Relaxed structures from a DFT study of one HF molecule in densified amorphous SiO2

They can include metastable forms, forms that only their symmetry keeps from distorting, and reference structures, such as a clean host or a free molecule. Many lattices were held, and may come from another functional. Learned potentials proposed many of the starting structures, and made any amorphous part.

A cell of the film with one added HF (1 F, 1 H, 80 O and 40 Si atoms), relaxed in r2SCAN+rVV10:
122
Lattice="11.6234 0.0906 0.259 0.0904 11.5433 0.0613 0.2577 0.0602 11.6599" pbc="T T T"
Si 0.664 8.59 0.186
O 11.243 9.914 0.316
O 5.423 3.935 0.718
O 4.143 6.905 0.788
O 1.075 3.189 1.037
O 8.403 1.264 1.127
O 9.671 5.808 1.081
Si 3.584 0.439 1.31
O 6.832 9.231 1.292
O 4.818 1.481 1.479
O 0.534 7.618 1.46
Si 4.844 3.04 1.945
O 4.064 10.534 1.932
O 2.294 1.046 2.088
O 9.694 3.329 2.234
Si 1.894 2.608 2.307
Si 9.164 1.818 2.447
O 3.314 3.422 2.362
Si 9.311 4.912 2.387
Si 4.188 6.83 2.423
O 9.095 9.821 2.502
O 7.718 5.028 2.587
O 10.32 0.672 2.708
Si 7.47 9.667 2.714
O 2.65 6.446 2.796
Si 1.414 7.499 2.825
O 2.017 8.996 2.933
O 5.287 5.85 3.065
O 4.486 8.291 3.088
Si 3.505 9.582 3.091
O 5.79 3.332 3.229
Si 10.041 10.761 3.438
O 6.918 11.069 3.393
Si 6.438 4.799 3.533
O 0.968 2.695 3.622
O 8.125 1.79 3.719
O 10.082 5.526 3.657
O 7.117 8.505 3.791
O 0.5 6.994 4.023
O 11.291 10.002 4.091
O 3.423 10.507 4.397
Si 7.673 0.402 4.453
O 9.125 11.105 4.73
Si 10.81 6.363 4.823
O 0.677 0.364 4.955
O 6.978 4.937 5.045
Si 0.865 1.958 5.071
Si 6.521 8.636 5.284
Si 0.218 10.42 5.284
O 9.879 7.55 5.409
O 5.557 9.882 5.577
O 2.26 2.177 5.803
O 5.754 7.296 5.751
O 1.249 9.289 5.777
Si 4.237 10.777 5.75
O 7.08 0.504 5.933
O 4.458 0.791 5.85
O 11.172 5.346 6.025
O 11.261 2.688 6.162
O 7.774 8.85 6.275
O 4.529 3.324 6.42
O 3.297 7.824 6.371
O 8.982 3.913 6.478
Si 7.703 4.909 6.498
Si 3.636 1.985 6.566
Si 8.91 7.781 6.681
O 10.789 10.613 6.747
Si 10.581 4.024 6.757
Si 2.352 9.014 6.897
O 8.257 6.348 7.034
Si 4.707 7.319 6.989
O 3.301 10.329 7.009
F 2.014 4.365 7.176
Si 7.159 0.192 7.525
O 4.402 5.833 7.45
Si 4.986 4.354 7.578
O 6.595 4.452 7.562
H 1.677 5.14 7.62
O 9.647 8.523 7.917
Si 9.96 10.129 8.027
O 3.376 1.579 8.127
O 6.908 1.677 8.139
O 8.643 11.071 8.076
O 5.265 8.258 8.191
O 6.075 10.77 8.182
O 10.858 4.181 8.348
O 1.73 8.563 8.317
O 0.873 6.065 8.661
O 4.396 3.797 8.967
Si 5.505 9.572 9.124
Si 1.635 7.337 9.362
O 10.844 10.28 9.356
Si 3.859 2.355 9.461
Si 11.34 5.134 9.554
Si 6.707 2.034 9.706
O 4.06 9.998 9.732
O 3.123 7.044 9.95
O 1.48 11.096 10.038
O 5.175 1.645 10.116
O 6.954 3.571 10.087
O 10.058 5.919 10.146
O 6.581 9.23 10.314
O 7.839 1.175 10.416
O 0.493 4.209 10.438
O 2.647 2.625 10.487
O 5.315 5.695 10.46
O 0.639 7.7 10.566
Si 2.878 10.526 10.697
Si 11.519 10.951 10.65
O 10.499 0.697 10.97
Si 6.415 4.693 11.104
Si 3.911 6.187 11.096
Si 1.824 3.794 11.256
O 8.719 7.906 11.327
O 3.416 0.217 11.448
Si 8.921 0.544 11.394
Si 9.116 6.333 11.407
O 8.698 10.507 11.382
O 2.844 5.031 11.486
O 7.718 5.543 11.46
Si 7.748 9.206 11.456
O 2.416 9.295 11.675

A cell of the film with one added HF (1 F, 1 H, 80 O and 40 Si atoms), relaxed in r2SCAN+rVV10:
122
Lattice="11.6234 0.0906 0.259 0.0904 11.5433 0.0613 0.2577 0.0602 11.6599" pbc="T T T"
Si 0.621 8.575 0.156
O 5.44 3.918 0.667
O 4.135 6.879 0.762
O 1.062 3.199 1.002
O 9.652 5.795 0.999
O 8.348 1.22 1.141
Si 3.576 0.434 1.279
O 6.828 9.203 1.268
O 4.818 1.473 1.436
O 0.474 7.604 1.431
Si 4.853 3.035 1.896
O 4.045 10.532 1.916
O 2.292 1.056 2.053
O 9.609 3.33 2.186
Si 1.902 2.621 2.257
O 3.324 3.43 2.3
Si 9.271 4.926 2.313
Si 9.098 1.823 2.443
Si 4.142 6.815 2.394
O 7.684 5.088 2.546
O 9.072 9.835 2.521
O 10.269 0.706 2.74
Si 7.441 9.668 2.693
O 2.599 6.437 2.753
Si 1.363 7.493 2.786
O 1.965 8.991 2.876
Si 3.453 9.566 3.048
O 5.234 5.84 3.055
O 4.434 8.278 3.054
O 5.794 3.338 3.182
O 6.871 11.074 3.356
Si 6.415 4.816 3.498
Si 9.995 10.792 3.466
O 1.008 2.722 3.587
O 10.084 5.525 3.559
O 8.057 1.799 3.715
O 7.056 8.523 3.776
O 0.457 7.018 4.003
O 11.279 10.105 4.124
Si 7.599 0.407 4.434
O 3.342 10.465 4.366
Si 10.749 6.377 4.749
O 9.046 11.111 4.744
O 0.803 0.428 4.993
O 6.949 4.956 5.016
Si 0.843 2.04 5.051
O 9.763 7.554 5.265
Si 6.455 8.666 5.265
Si 0.226 10.522 5.306
O 5.493 9.923 5.554
O 4.271 0.843 5.721
O 5.694 7.319 5.729
Si 4.15 10.798 5.704
O 1.172 9.328 5.814
O 6.97 0.51 5.908
O 2.132 2.45 5.916
O 11.149 2.731 6.006
O 11.075 5.373 5.965
O 3.245 7.87 6.334
O 7.71 8.878 6.255
O 4.5 3.345 6.403
Si 3.549 2.042 6.527
O 8.908 3.941 6.507
Si 7.656 4.963 6.478
Si 8.881 7.818 6.592
Si 10.521 4.038 6.712
O 10.779 10.799 6.747
Si 2.305 9.045 6.901
O 8.223 6.398 6.998
Si 4.637 7.336 6.958
O 3.251 10.367 6.99
O 4.301 5.842 7.394
Si 7.095 0.134 7.486
O 6.539 4.519 7.545
Si 4.938 4.388 7.558
O 9.721 8.556 7.758
Si 9.953 10.166 7.967
O 8.542 10.956 8.02
O 3.335 1.583 8.078
O 6.993 1.649 8.128
H 8.753 2.002 8.085
O 5.215 8.26 8.165
O 5.974 10.798 8.173
F 9.675 1.882 8.264
O 10.943 4.205 8.258
O 1.728 8.591 8.332
O 0.924 6.062 8.622
O 4.321 3.812 8.929
Si 5.442 9.569 9.111
Si 1.639 7.322 9.332
O 10.787 10.295 9.329
Si 3.81 2.354 9.417
Si 11.389 5.156 9.472
Si 6.672 1.997 9.694
O 3.999 9.985 9.716
O 3.132 7.066 9.937
O 5.13 1.622 10.03
O 6.911 3.543 10.018
O 1.432 11.105 10.034
O 10.072 5.919 10.055
O 6.535 9.236 10.288
O 0.477 4.209 10.392
O 5.308 5.686 10.417
O 7.746 1.127 10.461
O 2.613 2.607 10.457
O 0.636 7.681 10.539
Si 11.467 10.948 10.631
Si 2.826 10.523 10.686
O 10.452 0.685 10.988
Si 6.411 4.678 11.044
Si 3.903 6.179 11.06
Si 1.798 3.796 11.213
O 8.679 7.881 11.247
Si 9.12 6.315 11.309
O 3.401 0.208 11.421
Si 8.878 0.516 11.402
O 2.841 5.016 11.436
O 7.735 5.501 11.363
Si 7.719 9.183 11.419
O 8.676 10.477 11.36
O 2.368 9.302 11.674
O 11.447 9.948 11.938

A cell of the film with one added HF (1 F, 1 H, 80 O and 40 Si atoms), relaxed in r2SCAN+rVV10:
122
Lattice="11.6234 0.0906 0.259 0.0904 11.5433 0.0613 0.2577 0.0602 11.6599" pbc="T T T"
Si 0.678 8.556 0.195
O 11.233 9.861 0.305
O 5.515 3.897 0.646
O 4.169 6.947 0.79
O 9.75 5.746 1.002
O 8.361 1.233 1.083
O 1.104 3.29 1.113
Si 3.622 0.471 1.318
O 6.869 9.115 1.298
O 4.876 1.492 1.496
O 0.536 7.607 1.484
Si 4.936 3.066 1.919
O 4.063 10.566 1.964
O 2.335 1.114 2.069
O 9.647 3.283 2.212
Si 1.979 2.678 2.334
O 3.409 3.472 2.332
Si 9.35 4.891 2.324
Si 9.12 1.769 2.414
Si 4.2 6.872 2.423
O 7.767 5.11 2.512
O 9.096 9.748 2.518
O 10.286 0.629 2.659
Si 7.469 9.582 2.727
O 2.668 6.468 2.808
Si 1.416 7.506 2.848
O 5.321 5.904 3.033
O 2.007 9.008 2.957
O 4.478 8.329 3.107
Si 3.487 9.612 3.113
O 5.882 3.41 3.188
Si 10.034 10.727 3.421
O 6.906 10.991 3.383
Si 6.508 4.89 3.49
O 10.164 5.48 3.58
O 8.089 1.705 3.684
O 1.141 2.766 3.706
O 7.08 8.458 3.83
O 0.497 7.007 4.049
O 11.301 10.021 4.099
Si 7.653 0.329 4.444
O 3.382 10.548 4.412
O 9.126 11.068 4.718
Si 10.787 6.354 4.78
O 0.712 0.409 4.901
O 7.089 5.148 4.972
Si 0.829 2.001 5.105
O 9.775 7.509 5.3
Si 6.465 8.626 5.315
Si 0.217 10.484 5.279
O 5.477 9.863 5.606
F 6.781 2.741 5.734
O 5.706 7.281 5.795
O 1.197 9.331 5.815
Si 4.181 10.8 5.777
O 7.058 0.279 5.938
O 4.341 0.838 5.888
O 11.119 2.712 6.031
O 11.118 5.365 6.015
O 2.049 2.235 6.117
O 3.268 7.894 6.327
O 7.73 8.865 6.293
O 4.314 3.379 6.509
Si 7.65 4.982 6.487
H 6.802 2.375 6.617
O 8.923 3.979 6.607
Si 8.895 7.793 6.63
Si 3.518 1.986 6.684
Si 10.535 4.041 6.75
O 10.802 10.763 6.753
Si 2.311 9.041 6.918
Si 4.625 7.327 6.997
O 3.246 10.367 7.042
O 8.232 6.396 7.078
O 6.46 4.59 7.505
O 4.204 5.862 7.468
Si 4.865 4.418 7.614
Si 7.256 11.599 7.596
O 9.744 8.538 7.79
Si 10.016 10.133 8.001
O 6.91 1.614 8.057
O 8.654 11.005 8.123
O 5.217 8.224 8.211
O 3.381 1.556 8.252
O 10.989 4.112 8.306
O 1.732 8.55 8.336
O 6.072 10.714 8.251
O 0.975 6.014 8.66
O 4.362 3.82 9.026
Si 5.488 9.504 9.173
O 10.886 10.246 9.342
Si 1.677 7.294 9.356
Si 11.45 5.095 9.506
Si 6.76 2.04 9.643
Si 3.896 2.359 9.556
O 4.058 9.963 9.774
O 6.977 3.595 9.956
O 3.177 7.082 9.958
O 5.254 1.654 10.12
O 10.139 5.876 10.071
O 1.497 11.089 10.078
O 7.928 1.205 10.314
O 6.573 9.125 10.337
O 0.554 4.158 10.427
O 5.359 5.722 10.462
O 2.734 2.625 10.637
O 0.694 7.657 10.581
Si 2.891 10.517 10.74
Si 11.536 10.911 10.655
O 10.503 0.645 10.973
Si 6.472 4.692 11.035
Si 3.953 6.221 11.099
Si 1.864 3.828 11.308
Si 9.201 6.294 11.33
O 8.788 7.873 11.282
Si 8.918 0.515 11.359
O 7.799 5.508 11.37
O 8.638 10.491 11.354
O 3.471 0.213 11.455
O 2.877 5.076 11.493
Si 7.769 9.134 11.452
O 2.418 9.303 11.73

A cell of the film with one added HF (1 F, 1 H, 80 O and 40 Si atoms), relaxed in r2SCAN+rVV10:
122
Lattice="11.6575 -0.2439 0.1905 -0.2482 11.7845 -0.1265 0.1936 -0.1264 11.6049" pbc="T T T"
O 1.242 5.71 0.186
O 2.93 9.921 0.239
Si 7.083 6.257 0.302
O 7.497 7.847 0.25
Si 1.701 10.943 0.278
O 4.486 2.831 0.379
Si 10.795 9.161 0.396
O 5.387 9.29 0.663
O 5.638 0.566 0.809
O 3.526 7.501 0.813
O 8.121 5.173 0.905
O -0.125 8.149 0.937
Si 9.7 4.892 0.995
Si 4.218 6.064 0.981
Si 3.885 9.026 1.153
O 10.168 3.353 1.267
O 5.8 6.181 1.312
O 9.877 9.859 1.544
Si 5.043 1.886 1.56
Si 1.587 5.374 1.742
O 1.447 11.249 1.825
O 0.015 1.464 2.024
O 1.014 3.893 2.026
O 3.197 5.284 1.989
O 10.167 5.886 2.192
Si 11.307 2.795 2.296
O 6.238 2.604 2.392
Si 11.204 7.094 2.487
O 3.86 1.552 2.616
O 0.912 6.528 2.69
O 3.731 9.294 2.746
Si 0.762 0.327 2.925
Si 10.033 9.763 3.169
O 10.546 8.226 3.481
O 10.676 3.061 3.733
O 11.121 10.854 3.682
Si 6.513 3.317 3.824
O 5.634 4.666 3.874
O 8.643 10.228 3.869
O 8.099 3.6 4.008
O 4.511 7.112 3.965
O 1.741 0.912 4.067
Si 3.27 1.438 4.134
Si 3.66 8.488 4.149
O 8.992 1.136 4.368
Si 9.345 2.708 4.544
O 2.094 8.17 4.505
Si 4.982 5.81 4.814
Si 8.219 11.491 4.816
O 3.209 2.844 4.909
O 6.85 -0.194 5.03
O 4.274 0.488 4.999
O 6.11 2.35 5.064
O 4.346 9.358 5.341
O 0.984 4.119 5.467
O 3.621 5.259 5.516
Si 5.748 0.863 5.588
Si 2.589 4.028 5.805
O 6.186 6.285 5.799
Si 1.244 8.057 5.88
O 9.853 3.126 6.013
O 11.337 7.342 6.014
O 8.878 6.169 6.181
O 8.9 11.264 6.25
Si 11.306 3.607 6.595
O 1.463 9.516 6.576
Si 7.39 6.209 6.871
Si 10.308 6.435 6.922
O 1.951 6.974 6.873
Si 4.797 9.332 6.892
O 6.379 9.611 7.109
O 5.774 0.874 7.211
O 11.009 5.034 7.272
O 2.643 3.772 7.406
O 4.406 7.867 7.49
O 11.656 2.446 7.633
O 7.072 4.929 7.808
O 7.48 7.483 7.832
O 4.167 10.547 7.767
Si 9.106 11.388 7.838
Si 2.997 7.304 8.082
Si 1.4 9.678 8.198
O 10.895 0.009 8.291
Si 7.288 8.989 8.303
O 9.99 7.093 8.377
Si 5.054 0.15 8.471
O 8.468 0.854 8.538
O 8.591 9.957 8.454
O 11.534 9.096 8.746
O 1.725 11.132 8.689
Si 11.431 1.447 8.87
Si 2.467 4.435 8.861
O 3.187 5.913 8.866
O 2.399 8.583 8.886
O 3.842 1.079 8.995
Si 7.057 4.41 9.331
O 1.194 1.667 9.417
O 0.945 4.622 9.383
O 8.317 3.425 9.491
Si 10.88 7.843 9.482
Si 2.411 0.656 9.614
O 5.75 3.503 9.656
O 6.541 8.854 9.744
O 6.029 -0.098 9.761
Si 8.752 1.903 9.762
O 0.402 7.108 9.816
O 10.351 1.992 9.948
O 3.147 3.434 9.928
O 7.073 5.663 10.364
Si 0.435 5.66 10.516
Si 4.528 3.658 10.702
O 10.099 8.425 10.783
F 9.857 11.203 10.882
O 7.893 1.338 11.027
Si 6.823 0.132 11.167
O 2.575 0.353 11.194
O 10.57 5.146 11.18
O 4.43 5.186 11.178
O 0.542 10.194 11.25
H 8.98 10.924 11.166
Si 6.86 9.021 11.321
O 7.475 10.56 11.404

A cell of the film with one added HF (1 F, 1 H, 80 O and 40 Si atoms), relaxed in r2SCAN+rVV10:
122
Lattice="11.6575 -0.2439 0.1905 -0.2482 11.7845 -0.1265 0.1936 -0.1264 11.6049" pbc="T T T"
O 1.244 5.709 0.172
O 2.839 9.867 0.227
Si 7.099 6.273 0.336
O 7.491 7.861 0.267
Si 1.66 10.945 0.275
O 4.502 2.826 0.367
Si 10.763 9.164 0.393
O 5.336 9.278 0.61
O 5.634 0.552 0.811
O 3.506 7.472 0.801
O 8.141 5.196 0.945
O -0.125 8.159 0.901
Si 9.714 4.896 1.005
Si 4.228 6.051 0.966
Si 3.849 9.006 1.124
O 10.17 3.353 1.271
O 5.799 6.175 1.319
O 9.85 9.865 1.537
Si 5.047 1.875 1.552
Si 1.604 5.383 1.729
O 1.432 11.243 1.827
O 0.026 1.479 2.025
O 1.007 3.918 2.042
O 3.211 5.258 1.967
O 10.233 5.874 2.193
Si 11.309 2.808 2.305
O 6.235 2.599 2.394
Si 11.241 7.111 2.467
O 3.856 1.551 2.608
O 0.964 6.57 2.663
O 3.72 9.277 2.722
Si 0.756 0.33 2.927
Si 10.02 9.765 3.161
O 10.592 8.244 3.461
F 7.896 7.073 3.606
O 10.668 3.065 3.741
O 11.099 10.871 3.673
Si 6.502 3.32 3.821
O 5.608 4.657 3.879
O 8.642 10.219 3.887
O 8.089 3.615 4.005
O 4.513 7.114 3.991
O 1.742 0.9 4.069
Si 3.269 1.436 4.126
Si 3.666 8.494 4.138
O 8.972 1.137 4.335
H 8.389 6.729 4.332
Si 9.327 2.705 4.532
O 2.1 8.179 4.503
Si 4.959 5.797 4.823
Si 8.213 11.497 4.808
O 3.187 2.845 4.894
O 6.845 -0.195 5.033
O 4.273 0.499 5.002
O 6.115 2.353 5.067
O 4.348 9.383 5.322
O 0.948 4.084 5.5
O 3.579 5.256 5.506
Si 5.748 0.866 5.591
Si 2.562 4.014 5.804
O 6.144 6.211 5.861
Si 1.246 8.067 5.872
O 9.819 3.106 6.012
O 11.333 7.361 5.991
O 8.852 6.24 6.118
O 8.906 11.313 6.246
Si 11.257 3.6 6.614
O 1.475 9.521 6.575
Si 7.376 6.201 6.892
Si 10.294 6.467 6.893
O 1.926 6.972 6.872
Si 4.797 9.34 6.873
O 6.381 9.604 7.097
O 5.784 0.871 7.215
O 10.948 5.048 7.244
O 2.633 3.748 7.403
O 4.391 7.869 7.45
O 11.558 2.474 7.706
O 7.192 4.91 7.841
O 7.469 7.481 7.835
O 4.179 10.546 7.769
Si 9.098 11.398 7.835
Si 2.996 7.297 8.062
Si 1.416 9.672 8.197
O 10.892 -0.017 8.33
O 9.974 7.122 8.346
Si 7.281 8.991 8.306
O 8.588 9.961 8.434
Si 5.081 0.143 8.483
O 8.484 0.868 8.561
O 11.546 9.098 8.736
O 1.742 11.119 8.706
O 3.2 5.904 8.839
Si 11.427 1.424 8.909
Si 2.48 4.426 8.853
O 2.402 8.567 8.885
O 3.866 1.07 9.01
O 1.22 1.663 9.392
Si 7.125 4.402 9.37
O 0.958 4.624 9.376
Si 10.867 7.856 9.465
Si 2.434 0.65 9.617
O 8.387 3.418 9.555
O 5.801 3.504 9.656
O 6.543 8.844 9.74
O 6.058 -0.101 9.765
Si 8.766 1.879 9.819
O 0.371 7.105 9.803
O 3.181 3.431 9.91
O 10.367 1.868 10.059
O 7.118 5.658 10.395
Si 0.433 5.658 10.507
Si 4.563 3.653 10.688
O 10.082 8.467 10.754
O 7.895 1.328 11.067
Si 6.851 0.094 11.192
O 2.57 0.35 11.201
O 10.571 5.136 11.177
O 4.456 5.183 11.157
Si 6.858 9.034 11.323
O 0.452 10.279 11.251
O 7.476 10.541 11.416

A cell of the film with one added HF (1 F, 1 H, 80 O and 40 Si atoms), relaxed in r2SCAN+rVV10:
122
Lattice="11.6575 -0.2439 0.1905 -0.2482 11.7845 -0.1265 0.1936 -0.1264 11.6049" pbc="T T T"
O 1.231 5.716 0.187
O 7.476 7.854 0.237
O 2.815 9.864 0.238
Si 7.08 6.268 0.308
Si 1.653 10.955 0.285
O 4.507 2.829 0.378
Si 10.767 9.178 0.4
O 5.312 9.287 0.56
O 5.643 0.551 0.808
O 3.498 7.472 0.804
O 8.126 5.196 0.924
O -0.113 8.192 0.931
Si 9.701 4.909 0.994
Si 4.219 6.051 0.97
Si 3.844 9.007 1.12
O 10.165 3.371 1.277
O 5.794 6.17 1.309
O 9.852 9.888 1.543
Si 5.054 1.87 1.554
Si 1.595 5.387 1.74
O 1.408 11.249 1.836
O 0.005 1.492 2.049
O 1.009 3.915 2.042
O 3.201 5.263 1.974
O 10.192 5.912 2.175
Si 11.301 2.825 2.313
O 6.242 2.585 2.403
Si 11.225 7.118 2.477
O 3.859 1.544 2.608
O 0.934 6.559 2.68
O 3.719 9.281 2.716
Si 0.751 0.348 2.94
Si 10.04 9.783 3.16
F 6.743 8.525 3.253
O 10.557 8.253 3.469
H 7.349 9.206 3.514
O 10.666 3.108 3.746
O 11.087 10.893 3.699
Si 6.499 3.319 3.825
O 5.599 4.652 3.868
O 8.629 10.237 3.875
O 8.083 3.62 4.016
O 4.446 7.079 3.984
O 1.747 0.905 4.077
Si 3.279 1.428 4.128
Si 3.66 8.491 4.128
O 9.001 1.161 4.346
Si 9.336 2.741 4.547
O 2.081 8.213 4.492
Si 4.96 5.794 4.821
Si 8.234 11.536 4.826
O 3.209 2.83 4.909
O 6.869 -0.183 5.04
O 4.287 0.482 4.992
O 6.116 2.352 5.074
O 4.348 9.366 5.319
O 0.971 4.068 5.497
O 3.614 5.228 5.549
Si 5.751 0.867 5.595
Si 2.582 3.997 5.821
O 6.177 6.245 5.802
Si 1.248 8.077 5.872
O 9.836 3.126 6.026
O 11.338 7.363 6.012
O 8.886 6.172 6.164
O 8.947 11.303 6.24
Si 11.285 3.603 6.623
O 1.475 9.528 6.587
Si 7.395 6.195 6.856
Si 10.309 6.448 6.913
O 1.954 6.979 6.851
Si 4.806 9.331 6.867
O 6.39 9.61 7.079
O 5.78 0.869 7.216
O 11.011 5.048 7.269
O 2.629 3.725 7.419
O 4.413 7.862 7.459
O 11.58 2.455 7.696
O 7.12 4.916 7.812
O 7.482 7.479 7.802
O 4.181 10.538 7.76
Si 9.113 11.387 7.837
Si 3.011 7.29 8.055
Si 1.423 9.666 8.209
O 10.901 -0.024 8.346
Si 7.289 8.982 8.282
O 9.989 7.109 8.368
O 8.599 9.95 8.421
Si 5.075 0.134 8.482
O 8.486 0.858 8.54
O 1.752 11.108 8.734
O 3.201 5.894 8.831
O 11.553 9.098 8.755
Si 11.43 1.424 8.913
Si 2.479 4.419 8.862
O 2.413 8.555 8.882
O 3.863 1.064 9.011
Si 7.093 4.401 9.337
O 1.214 1.655 9.413
O 0.958 4.623 9.388
O 8.36 3.415 9.505
Si 10.875 7.853 9.48
Si 2.435 0.649 9.632
O 5.781 3.495 9.653
O 6.548 8.844 9.714
O 6.055 -0.108 9.761
Si 8.754 1.884 9.79
O 0.385 7.113 9.826
O 3.168 3.422 9.927
O 10.354 1.887 10.039
O 7.098 5.65 10.371
Si 0.432 5.66 10.513
Si 4.554 3.65 10.696
O 10.087 8.466 10.769
O 7.892 1.329 11.043
Si 6.852 0.091 11.183
O 2.578 0.36 11.219
O 10.565 5.139 11.169
O 4.44 5.18 11.161
Si 6.847 9.032 11.3
O 0.442 10.303 11.254
O 7.476 10.536 11.406

A cell of the film with one added HF (1 F, 1 H, 80 O and 40 Si atoms), relaxed in r2SCAN+rVV10:
122
Lattice="11.6575 -0.2439 0.1905 -0.2482 11.7845 -0.1265 0.1936 -0.1264 11.6049" pbc="T T T"
O 1.22 5.695 0.191
O 2.867 9.923 0.222
Si 7.083 6.268 0.303
O 7.492 7.854 0.259
Si 1.661 10.975 0.292
O 4.54 2.859 0.363
Si 10.782 9.177 0.41
O 5.347 9.272 0.612
O 5.64 0.561 0.781
O 3.488 7.495 0.781
O 8.122 5.196 0.932
Si 4.204 6.068 0.945
O -0.103 8.182 0.932
Si 9.699 4.901 0.994
Si 3.851 9.024 1.114
O 10.163 3.365 1.275
O 5.782 6.186 1.291
Si 5.056 1.879 1.536
O 9.863 9.887 1.543
Si 1.586 5.377 1.745
O 1.394 11.194 1.851
O 3.198 5.278 1.96
O 1.004 3.904 2.053
O 11.657 1.224 2.189
O 10.198 5.906 2.17
Si 11.298 2.8 2.302
O 6.235 2.584 2.404
Si 11.226 7.117 2.48
O 3.846 1.551 2.566
O 0.936 6.556 2.688
O 3.726 9.277 2.717
Si 0.733 0.334 2.916
Si 10.015 9.781 3.169
O 10.552 8.247 3.467
O 10.662 3.05 3.739
O 11.084 10.887 3.703
Si 6.494 3.318 3.826
O 5.598 4.66 3.87
O 8.621 10.23 3.867
O 1.735 0.935 4.017
O 8.08 3.617 4.007
O 4.452 7.102 4.008
Si 3.268 1.441 4.09
Si 3.65 8.511 4.14
O 8.969 1.15 4.374
Si 9.323 2.723 4.546
O 2.065 8.288 4.517
Si 4.953 5.793 4.832
Si 8.207 11.5 4.813
O 4.283 0.486 4.934
O 3.219 2.852 4.855
O 6.842 -0.193 5.043
O 6.107 2.358 5.078
O 4.358 9.384 5.322
O 0.97 4.062 5.483
Si 5.73 0.866 5.578
O 3.605 5.231 5.559
Si 2.579 3.978 5.805
O 6.182 6.25 5.799
Si 1.248 8.147 5.907
O 9.826 3.16 6.012
O 11.334 7.465 6.058
O 8.893 6.22 6.151
O 8.915 11.268 6.236
H 1.634 11.431 6.334
Si 11.279 3.623 6.607
F 1.95 0.565 6.68
O 1.532 9.596 6.662
O 1.951 7.024 6.848
Si 7.406 6.212 6.852
Si 10.312 6.491 6.912
Si 4.805 9.338 6.875
O 6.38 9.632 7.109
O 5.73 0.866 7.202
O 11.034 5.091 7.22
O 2.625 3.687 7.4
O 4.421 7.857 7.443
O 11.546 2.495 7.706
O 7.156 4.928 7.803
O 7.471 7.494 7.801
O 4.152 10.531 7.766
Si 9.105 11.385 7.824
Si 3.033 7.262 8.046
O 10.9 -0.031 8.312
Si 7.287 8.992 8.301
Si 1.467 9.63 8.316
O 9.973 7.105 8.385
O 8.595 9.957 8.444
Si 5.061 0.128 8.482
O 8.488 0.867 8.52
Si 2.478 4.384 8.84
O 3.219 5.85 8.781
O 11.581 9.057 8.758
Si 11.435 1.415 8.88
O 2.448 8.491 8.931
O 1.804 11.017 8.95
O 3.871 1.047 9.066
Si 7.112 4.408 9.326
O 1.219 1.633 9.376
O 0.965 4.609 9.381
O 8.373 3.417 9.505
Si 10.871 7.834 9.496
O 5.785 3.519 9.627
O 6.073 -0.126 9.737
Si 2.439 0.656 9.685
O 6.548 8.83 9.735
Si 8.766 1.882 9.777
O 0.38 7.089 9.829
O 3.174 3.409 9.92
O 10.365 1.862 10.026
O 7.112 5.657 10.365
Si 0.429 5.635 10.512
Si 4.563 3.665 10.677
O 10.097 8.466 10.779
O 7.896 1.329 11.026
O 4.431 5.199 11.135
Si 6.857 0.092 11.164
O 10.557 5.121 11.163
O 2.54 0.437 11.293
Si 6.863 9.033 11.315
O 0.463 10.289 11.258
O 7.48 10.54 11.404
